Relaxed surfaces of Mn3Al2Ga2 (P4/mmm)

Miller indices refer to the conventional cell with roughly a = 2.8 Å, c = 13.2 Å. A slab's termination, or an adsorbate's site, needn't be the most stable one. Unless it was free, the lattice is the bulk crystal's, which may come from another functional.

A (001) slab (4 Al, 4 Ga and 6 Mn atoms), relaxed in RPBE:
14
Lattice="2.7908 0 0 0 2.7908 0 0 0 37.8667" pbc="T T F"
Ga 1.395 1.395 7.109
Mn 0 0 8.885
Al 1.395 1.395 10.68
Mn 0 0 12.413
Al 1.395 1.395 14.142
Mn 0 0 15.879
Ga 1.395 1.395 17.652
Ga 1.395 1.395 20.215
Mn 0 0 21.987
Al 1.395 1.395 23.724
Mn 0 0 25.453
Al 1.395 1.395 27.188
Mn 0 0 28.982
Ga 1.395 1.395 30.758

A (001) slab with H added as an adsorbate (16 Al, 16 Ga, 1 H and 24 Mn atoms, net moment 1.3 μB), relaxed in RPBE with the first 48 atoms held:
57
Lattice="5.5816 0 0 0 5.5816 0 0 0 37.8667" pbc="T T F"
Ga 1.395 1.395 5.859
Ga 4.186 1.395 5.859
Ga 1.395 4.186 5.859
Ga 4.186 4.186 5.859
Mn 0 0 7.635
Mn 2.791 0 7.635
Mn 0 2.791 7.635
Mn 2.791 2.791 7.635
Al 1.395 1.395 9.43
Al 4.186 1.395 9.43
Al 1.395 4.186 9.43
Al 4.186 4.186 9.43
Mn 0 0 11.163
Mn 2.791 0 11.163
Mn 0 2.791 11.163
Mn 2.791 2.791 11.163
Al 1.395 1.395 12.892
Al 4.186 1.395 12.892
Al 1.395 4.186 12.892
Al 4.186 4.186 12.892
Mn 0 0 14.629
Mn 2.791 0 14.629
Mn 0 2.791 14.629
Mn 2.791 2.791 14.629
Ga 1.395 1.395 16.402
Ga 4.186 1.395 16.402
Ga 1.395 4.186 16.402
Ga 4.186 4.186 16.402
Ga 1.395 1.395 18.965
Ga 4.186 1.395 18.965
Ga 1.395 4.186 18.965
Ga 4.186 4.186 18.965
Mn 0 0 20.737
Mn 2.791 0 20.737
Mn 0 2.791 20.737
Mn 2.791 2.791 20.737
Al 1.395 1.395 22.474
Al 4.186 1.395 22.474
Al 1.395 4.186 22.474
Al 4.186 4.186 22.474
Mn 0 0 24.203
Mn 2.791 0 24.203
Mn 0 2.791 24.203
Mn 2.791 2.791 24.203
Al 1.395 1.395 25.938
Al 4.186 1.395 25.938
Al 1.395 4.186 25.938
Al 4.186 4.186 25.938
Mn 0.02 0.02 27.714
Mn 2.771 0.02 27.714
Mn 0.02 2.771 27.714
Mn 2.771 2.771 27.714
Ga 4.186 1.395 29.363
Ga 1.395 4.186 29.363
Ga 4.186 4.186 29.41
Ga 1.395 1.395 29.576
H 1.395 1.395 31.152

A (001) slab with OH added as an adsorbate (16 Al, 16 Ga, 1 H, 24 Mn and 1 O atoms, net moment 1.4 μB), relaxed in RPBE with the first 48 atoms held:
58
Lattice="5.5816 0 0 0 5.5816 0 0 0 37.8667" pbc="T T F"
Ga 1.395 1.395 5.859
Ga 4.186 1.395 5.859
Ga 1.395 4.186 5.859
Ga 4.186 4.186 5.859
Mn 0 0 7.635
Mn 2.791 0 7.635
Mn 0 2.791 7.635
Mn 2.791 2.791 7.635
Al 1.395 1.395 9.43
Al 4.186 1.395 9.43
Al 1.395 4.186 9.43
Al 4.186 4.186 9.43
Mn 0 0 11.163
Mn 2.791 0 11.163
Mn 0 2.791 11.163
Mn 2.791 2.791 11.163
Al 1.395 1.395 12.892
Al 4.186 1.395 12.892
Al 1.395 4.186 12.892
Al 4.186 4.186 12.892
Mn 0 0 14.629
Mn 2.791 0 14.629
Mn 0 2.791 14.629
Mn 2.791 2.791 14.629
Ga 1.395 1.395 16.402
Ga 4.186 1.395 16.402
Ga 1.395 4.186 16.402
Ga 4.186 4.186 16.402
Ga 1.395 1.395 18.965
Ga 4.186 1.395 18.965
Ga 1.395 4.186 18.965
Ga 4.186 4.186 18.965
Mn 0 0 20.737
Mn 2.791 0 20.737
Mn 0 2.791 20.737
Mn 2.791 2.791 20.737
Al 1.395 1.395 22.474
Al 4.186 1.395 22.474
Al 1.395 4.186 22.474
Al 4.186 4.186 22.474
Mn 0 0 24.203
Mn 2.791 0 24.203
Mn 0 2.791 24.203
Mn 2.791 2.791 24.203
Al 1.395 1.395 25.938
Al 4.186 1.395 25.938
Al 1.395 4.186 25.938
Al 4.186 4.186 25.938
Mn 0.019 0 27.67
Mn 2.77 0 27.679
Mn 0.005 2.791 27.758
Mn 2.787 2.791 27.762
Ga 1.398 1.368 29.433
Ga 4.187 1.356 29.401
Ga 1.398 4.214 29.433
Ga 4.187 4.226 29.401
O 1.462 0 31.001
H 0.605 0 31.472

A (001) slab with OH added as an adsorbate (16 Al, 16 Ga, 1 H, 24 Mn and 1 O atoms, net moment 1.4 μB), relaxed in RPBE with the first 48 atoms held:
58
Lattice="5.5816 0 0 0 5.5816 0 0 0 37.8667" pbc="T T F"
Ga 1.395 1.395 5.859
Ga 4.186 1.395 5.859
Ga 1.395 4.186 5.859
Ga 4.186 4.186 5.859
Mn 0 0 7.635
Mn 2.791 0 7.635
Mn 0 2.791 7.635
Mn 2.791 2.791 7.635
Al 1.395 1.395 9.43
Al 4.186 1.395 9.43
Al 1.395 4.186 9.43
Al 4.186 4.186 9.43
Mn 0 0 11.163
Mn 2.791 0 11.163
Mn 0 2.791 11.163
Mn 2.791 2.791 11.163
Al 1.395 1.395 12.892
Al 4.186 1.395 12.892
Al 1.395 4.186 12.892
Al 4.186 4.186 12.892
Mn 0 0 14.629
Mn 2.791 0 14.629
Mn 0 2.791 14.629
Mn 2.791 2.791 14.629
Ga 1.395 1.395 16.402
Ga 4.186 1.395 16.402
Ga 1.395 4.186 16.402
Ga 4.186 4.186 16.402
Ga 1.395 1.395 18.965
Ga 4.186 1.395 18.965
Ga 1.395 4.186 18.965
Ga 4.186 4.186 18.965
Mn 0 0 20.737
Mn 2.791 0 20.737
Mn 0 2.791 20.737
Mn 2.791 2.791 20.737
Al 1.395 1.395 22.474
Al 4.186 1.395 22.474
Al 1.395 4.186 22.474
Al 4.186 4.186 22.474
Mn 0 0 24.203
Mn 2.791 0 24.203
Mn 0 2.791 24.203
Mn 2.791 2.791 24.203
Al 1.395 1.395 25.938
Al 4.186 1.395 25.938
Al 1.395 4.186 25.938
Al 4.186 4.186 25.938
Mn 0.019 0.019 27.721
Mn 2.777 0.01 27.711
Mn 0.01 2.777 27.711
Mn 2.776 2.776 27.714
Ga 4.19 1.394 29.351
Ga 1.394 4.19 29.351
Ga 4.188 4.188 29.419
Ga 1.407 1.407 29.509
O 1.182 1.182 31.353
H 1.764 1.764 31.868

A (001) slab (16 Al, 16 Ga and 24 Mn atoms), relaxed in RPBE with the first 48 atoms held:
56
Lattice="5.5816 0 0 0 5.5816 0 0 0 37.8667" pbc="T T F"
Ga 1.395 1.395 5.859
Ga 4.186 1.395 5.859
Ga 1.395 4.186 5.859
Ga 4.186 4.186 5.859
Mn 0 0 7.635
Mn 2.791 0 7.635
Mn 0 2.791 7.635
Mn 2.791 2.791 7.635
Al 1.395 1.395 9.43
Al 4.186 1.395 9.43
Al 1.395 4.186 9.43
Al 4.186 4.186 9.43
Mn 0 0 11.163
Mn 2.791 0 11.163
Mn 0 2.791 11.163
Mn 2.791 2.791 11.163
Al 1.395 1.395 12.892
Al 4.186 1.395 12.892
Al 1.395 4.186 12.892
Al 4.186 4.186 12.892
Mn 0 0 14.629
Mn 2.791 0 14.629
Mn 0 2.791 14.629
Mn 2.791 2.791 14.629
Ga 1.395 1.395 16.402
Ga 4.186 1.395 16.402
Ga 1.395 4.186 16.402
Ga 4.186 4.186 16.402
Ga 1.395 1.395 18.965
Ga 4.186 1.395 18.965
Ga 1.395 4.186 18.965
Ga 4.186 4.186 18.965
Mn 0 0 20.737
Mn 2.791 0 20.737
Mn 0 2.791 20.737
Mn 2.791 2.791 20.737
Al 1.395 1.395 22.474
Al 4.186 1.395 22.474
Al 1.395 4.186 22.474
Al 4.186 4.186 22.474
Mn 0 0 24.203
Mn 2.791 0 24.203
Mn 0 2.791 24.203
Mn 2.791 2.791 24.203
Al 1.395 1.395 25.938
Al 4.186 1.395 25.938
Al 1.395 4.186 25.938
Al 4.186 4.186 25.938
Mn 0.002 0 27.731
Mn 2.789 0 27.732
Mn 0.001 2.791 27.736
Mn 2.79 2.791 27.736
Ga 1.396 1.394 29.509
Ga 4.186 1.394 29.505
Ga 1.396 4.187 29.509
Ga 4.186 4.188 29.505
